Relaxed point defects in SrLiAs (Pnma)

Each is one defect in a periodic cell, named by the atoms that it adds and removes. Nearby atoms may have rearranged, and its site needn't be the most stable one. Unless it was free, the lattice is the bulk crystal's, which may come from another functional.

One interstitial Li atom (As32Li33Sr32, charge +1), relaxed in r2SCAN:
97
Lattice="7.628 -9.0261 8.0891 -7.628 -9.0261 8.0891 7.628 -9.0261 -8.0891" pbc="T T T"
Sr 7.575 -10.151 -5.718
As 9.732 -12.411 -4.819
Li 5.043 -12.41 -4.724
Li 4.987 -7.889 -4.628
As 5.523 -10.143 -3.32
Sr 7.686 -12.411 -2.427
Sr 3.91 -12.41 -1.871
Sr 3.867 -7.901 -1.662
As 9.29 -14.654 -0.759
As 1.695 -5.658 -0.771
As 1.747 -14.571 -0.675
As 1.748 -10.25 -0.672
Li 6.4 -14.646 -0.578
Li 6.398 -10.177 -0.577
Li 0.637 -12.41 0.419
Li 1.166 -16.915 0.581
Li 8.783 -16.928 0.56
Li 8.801 -12.411 0.559
Li 1.167 -7.906 0.581
Li 1.156 -3.385 0.555
As 5.935 -16.953 0.752
As 13.549 -16.909 0.755
Li 2.891 -12.408 0.812
As 5.713 -12.411 0.763
As 5.936 -7.87 0.757
Sr 3.75 -19.204 1.634
Sr 11.388 -19.168 1.622
Sr 3.752 -5.619 1.636
Sr 11.347 -14.673 1.661
Sr 3.829 -14.907 1.764
Sr 3.829 -9.915 1.768
Sr 7.574 -19.187 2.373
Sr -0.051 -14.683 2.407
Sr 7.562 -14.667 2.39
Sr 7.564 -10.155 2.389
Sr -0.051 -10.137 2.408
Sr -0.053 -5.644 2.372
As 9.761 -21.436 3.25
As 2.097 -16.964 3.304
As 9.716 -16.933 3.286
As 2.108 -12.412 3.253
As 9.694 -12.411 3.272
As 2.101 -7.858 3.303
Li 4.918 -12.412 3.428
Li 4.969 -21.436 3.476
Li 5.035 -17.014 3.54
Li -2.664 -12.412 3.476
Li -2.64 -7.908 3.46
Li 5.058 -7.808 3.536
Li 2.623 -19.196 4.611
Li 10.277 -19.162 4.571
Li 2.622 -14.678 4.642
Li 10.244 -14.67 4.621
Li 2.619 -10.146 4.642
Li 2.622 -5.625 4.61
As 5.533 -19.206 4.829
As -2.119 -14.668 4.809
As 5.503 -14.689 4.797
As -2.121 -10.156 4.809
As 5.504 -10.134 4.796
As -2.107 -5.653 4.769
Sr 7.695 -21.437 5.596
Sr 7.683 -16.952 5.722
Sr 0.038 -16.932 5.698
Sr 0.051 -12.412 5.675
Sr 7.666 -12.411 5.687
Sr 0.038 -7.891 5.698
Sr 3.845 -21.437 6.439
Sr 3.85 -16.939 6.446
Sr -3.771 -12.411 6.433
Sr 3.867 -12.411 6.432
Sr -3.765 -7.896 6.425
Sr 3.848 -7.882 6.441
As 1.661 -19.192 7.33
As 1.701 -14.668 7.307
As 1.702 -10.153 7.306
As -5.933 -10.138 7.318
Li 6.398 -23.666 7.523
Li 6.398 -19.21 7.524
Li -1.172 -14.655 7.504
Li 6.448 -14.678 7.503
Li -1.173 -10.169 7.504
Li 6.448 -10.145 7.502
Li 1.176 -12.409 8.634
Li 1.154 -16.919 8.651
As 5.922 -16.94 8.845
As 5.926 -12.411 8.829
As 5.808 -21.438 8.886
As -1.707 -12.412 8.852
Sr 3.761 -14.68 9.713
Sr 3.72 -19.176 9.751
Sr -0.054 -14.658 10.461
As 2.087 -16.914 11.376
Li 2.614 -19.179 12.711
Li 2.649 -14.685 12.66
As -2.092 -14.64 12.918
Sr 0.06 -16.898 13.812

One Li vacancy (As32Li31Sr32, charge -1), relaxed in r2SCAN:
95
Lattice="7.628 -9.0261 8.0891 -7.628 -9.0261 8.0891 7.628 -9.0261 -8.0891" pbc="T T T"
Sr 7.673 -9.994 -5.883
As 9.743 -12.396 -4.842
Li 4.985 -7.899 -4.653
Li 5.027 -12.384 -4.648
As 5.554 -10.136 -3.331
Sr 7.686 -12.373 -2.455
Sr 3.892 -12.385 -1.668
Sr 3.901 -7.901 -1.666
As 9.311 -14.655 -0.794
As 1.728 -14.577 -0.813
As 1.721 -10.134 -0.78
As 1.721 -5.666 -0.78
Li 6.458 -14.647 -0.594
Li 6.48 -10.153 -0.561
Li 8.8 -16.926 0.548
Li 1.187 -12.392 0.547
Li 1.187 -3.408 0.547
Li 8.777 -12.404 0.556
Li 1.184 -7.9 0.559
As 5.922 -16.927 0.746
As 13.427 -16.927 0.7
As 5.923 -12.405 0.771
As 5.932 -7.901 0.779
Sr 3.743 -19.156 1.62
Sr 11.372 -19.179 1.629
Sr 3.744 -14.696 1.619
Sr 11.377 -14.672 1.629
Sr 3.759 -10.15 1.646
Sr 3.763 -5.648 1.647
Sr 0.042 -14.832 2.207
Sr 7.564 -19.182 2.38
Sr 7.56 -14.67 2.381
Sr -0.051 -10.165 2.382
Sr 7.582 -10.139 2.436
Sr -0.053 -5.635 2.382
As 2.116 -12.432 3.248
As 9.736 -21.427 3.257
As 9.713 -16.926 3.264
As 9.735 -12.427 3.257
As 2.104 -7.899 3.272
As 2.194 -16.927 3.404
Li -2.597 -12.442 3.44
Li 4.98 -21.424 3.464
Li 4.984 -16.926 3.49
Li 4.98 -12.427 3.464
Li -2.663 -7.9 3.496
Li 5.039 -7.9 3.492
Li 2.648 -19.185 4.614
Li 10.279 -19.17 4.589
Li 2.648 -14.669 4.614
Li 10.279 -14.683 4.589
Li 2.633 -10.176 4.6
Li 2.633 -5.624 4.6
As 5.539 -19.184 4.815
As -2.074 -14.69 4.76
As 5.538 -14.668 4.815
As -2.106 -10.163 4.799
As 5.509 -10.165 4.814
As -2.106 -5.636 4.798
Sr 0.059 -12.454 5.633
Sr 7.698 -21.422 5.684
Sr 0.064 -16.925 5.675
Sr 7.685 -16.926 5.692
Sr 7.699 -12.43 5.683
Sr 0.044 -7.9 5.683
Sr 3.868 -21.424 6.436
Sr 3.864 -16.927 6.428
Sr -3.738 -12.442 6.419
Sr 3.868 -12.43 6.436
Sr 3.818 -7.899 6.388
Sr -3.814 -7.9 6.468
As 1.705 -19.184 7.331
As 1.706 -14.668 7.332
As -5.9 -10.249 7.277
As 1.684 -10.172 7.295
Li 6.357 -23.649 7.462
Li 6.452 -19.18 7.513
Li -1.147 -14.674 7.529
Li 6.451 -14.672 7.513
Li -1.168 -10.18 7.495
Li 6.359 -10.204 7.462
Li 1.149 -12.422 8.644
Li 1.169 -16.926 8.662
As 5.925 -21.438 8.846
As 5.924 -12.414 8.846
As 5.922 -16.926 8.866
As -1.705 -12.421 8.86
Sr 3.751 -19.187 9.752
Sr 3.752 -14.665 9.751
Sr -0.047 -14.688 10.525
As 2.098 -16.926 11.413
Li 2.632 -19.208 12.724
Li 2.633 -14.645 12.724
As -2.118 -14.659 12.902
Sr 0.105 -16.925 14.014
